Relaxed point defects in Mg2CdZnSe4 (Pmn21)

Each is one defect in a periodic cell, named by the atoms that it adds and removes. Nearby atoms may have rearranged, and its site needn't be the most stable one. Unless it was free, the lattice is the bulk crystal's, which may come from another functional.

One Zn vacancy (Cd8Mg16Se32Zn7), relaxed in r2SCAN:
63
Lattice="8.4025 7.2413 -6.8293 16.8049 0 -13.6586 -16.8049 -14.4826 0" pbc="T T T"
Se 9.609 -4.693 -18.03
Se 12.545 -1.368 -17.99
Se 21.017 5.876 -18.05
Se 18.818 2.348 -17.93
Zn 16.805 1.156 -17.153
Mg 10.336 -2.354 -17.101
Mg 18.882 4.771 -17.116
Se 8.402 -5.928 -14.713
Se 16.805 1.165 -14.718
Se 2.199 -9.61 -14.545
Se 10.608 -2.406 -14.529
Se 4.214 -6.129 -14.328
Se 12.686 1.153 -14.335
Mg 1.936 -12.037 -13.72
Mg 6.41 -4.862 -13.683
Mg 10.395 -4.862 -13.683
Cd 8.402 -1.179 -13.688
Zn 12.604 -1.218 -13.699
Mg 14.869 2.446 -13.72
Cd 16.805 6.1 -13.687
Zn 4.215 -8.509 -13.62
Se -1.207 -11.934 -11.2
Se 4.19 -1.366 -11.221
Se 12.663 5.874 -11.161
Se 6.39 -4.893 -11.1
Se 10.404 2.415 -11.099
Se 0 -8.153 -11.043
Se 2.048 -4.812 -11.037
Se 8.402 -1.113 -11.012
Mg -1.934 -9.596 -10.272
Mg 6.325 -2.471 -10.287
Cd 4.205 -6.116 -10.186
Zn 0 -5.871 -10.213
Mg 2 -2.361 -10.234
Zn 8.402 1.237 -10.248
Mg 10.506 4.851 -10.217
Cd 12.199 0.869 -10.028
Se 0 -5.921 -7.752
Se 8.402 1.346 -7.79
Se -6.19 -9.656 -7.662
Se -2.206 -9.647 -7.7
Se 2.204 -2.399 -7.652
Se 6.204 -2.368 -7.715
Se -4.284 -6.088 -7.506
Se 4.188 1.112 -7.498
Zn -4.202 -8.459 -6.869
Mg -2.139 -4.827 -6.863
Mg 2.139 -4.827 -6.863
Cd 0 -1.052 -6.878
Mg -6.294 -12.057 -6.774
Zn 4.188 -1.268 -6.791
Mg 6.294 2.425 -6.774
Cd -8.402 -8.478 -6.674
Se -2.001 -4.827 -4.27
Se -10.45 -12.053 -4.207
Se 0 -1.185 -4.204
Se -8.402 -8.291 -4.111
Cd -12.607 -13.357 -3.357
Mg -10.402 -9.603 -3.405
Mg -2.104 -2.39 -3.388
Cd -3.797 -6.372 -3.199
Se -10.606 -9.64 -0.823
Se -2.212 -2.415 -0.833
